Relaxed structures: In0.0625Al0.5Ga0.4375As/In0.5625Al0.1875Ga0.25As0.8125P0.1875 on InP(001)

Each layer is strained to the substrate's lattice, and an alloy is one quasirandom cell.

A superlattice of the two layers (Al16As43Ga15In17P5), relaxed in r2SCAN:
96
Lattice="8.3226 0 0 0 8.3226 0 0 0 33.953" pbc="T T T"
Ga 0.028 4.172 0.668
In 0.027 8.31 0.704
Ga 4.141 4.167 0.776
Al 4.139 8.311 0.785
As 2.058 4.155 2.126
As 6.269 4.174 2.074
As 2.159 0.002 2.219
As 6.17 8.31 2.16
Al 2.084 2.097 3.506
Al 6.242 2.096 3.462
Al 2.086 6.222 3.499
Ga 6.243 6.223 3.482
As 4.174 2.092 4.837
As 8.314 2.078 4.832
As 4.167 6.229 4.848
As 8.321 6.242 4.842
Al 4.167 0 6.192
Al 8.319 0 6.2
Al 4.166 4.16 6.181
Ga 8.318 4.161 6.192
As 2.095 4.158 7.525
As 6.229 4.161 7.528
As 2.08 0 7.552
As 6.243 8.321 7.555
Al 2.092 2.099 8.895
Ga 6.232 2.1 8.899
Ga 2.092 6.219 8.898
Ga 6.231 6.22 8.899
As 0.001 2.181 10.213
As 8.321 6.147 10.224
As 4.161 2.082 10.271
As 4.164 6.24 10.28
Al 4.164 0.004 11.637
Ga 4.163 4.16 11.637
In 8.318 0.006 11.66
Ga 8.318 4.161 11.675
As 2.103 4.16 13.03
As 6.215 4.154 13.042
As 2.189 0.003 13.081
As 6.133 0.012 13.094
Al 2.119 2.085 14.397
Al 6.194 2.085 14.44
Al 2.116 6.239 14.389
Ga 6.193 6.237 14.402
As 0.016 2.088 15.673
As 0.001 6.243 15.656
As 4.133 2.016 15.83
As 4.147 6.304 15.806
In 0.028 4.175 17.246
In 0.023 8.318 17.239
Al 4.139 8.309 17.246
In 4.136 4.173 17.335
As 6.141 0.019 18.648
As 2.18 8.238 18.747
As 6.274 4.138 18.799
As 2.05 4.248 18.898
In 6.262 6.286 20.242
In 2.076 2.037 20.309
In 6.244 2.03 20.316
Ga 2.063 6.287 20.261
P 0.097 6.363 21.614
As 4.073 6.258 21.705
P 0.001 1.969 21.78
As 4.158 2.089 21.905
Al 0.022 8.274 23.034
In 0.018 4.217 23.052
Ga 4.144 4.246 23.144
Al 4.147 8.266 23.136
As 2.058 8.216 24.433
As 6.269 8.202 24.404
As 6.161 4.272 24.537
As 2.163 4.265 24.567
In 2.109 2.033 25.932
In 6.204 2.031 25.928
Ga 6.267 6.286 25.944
Ga 2.055 6.289 25.951
P 0.001 6.259 27.213
As 4.16 6.374 27.321
As 0.004 2.08 27.426
As 4.146 1.951 27.546
In 4.142 4.23 28.838
In 0.023 4.276 28.814
In 0.019 8.223 28.845
Al 4.143 8.253 28.927
As 6.249 4.187 30.336
As 6.169 8.278 30.309
As 2.08 4.286 30.423
As 2.15 8.184 30.396
In 2.067 2.078 31.832
In 6.26 2.076 31.843
Ga 2.067 6.227 31.907
In 6.255 6.23 31.916
P 0.006 2.169 33.313
P 0.105 6.155 33.265
As 4.16 2.073 33.413
As 4.064 6.242 33.377
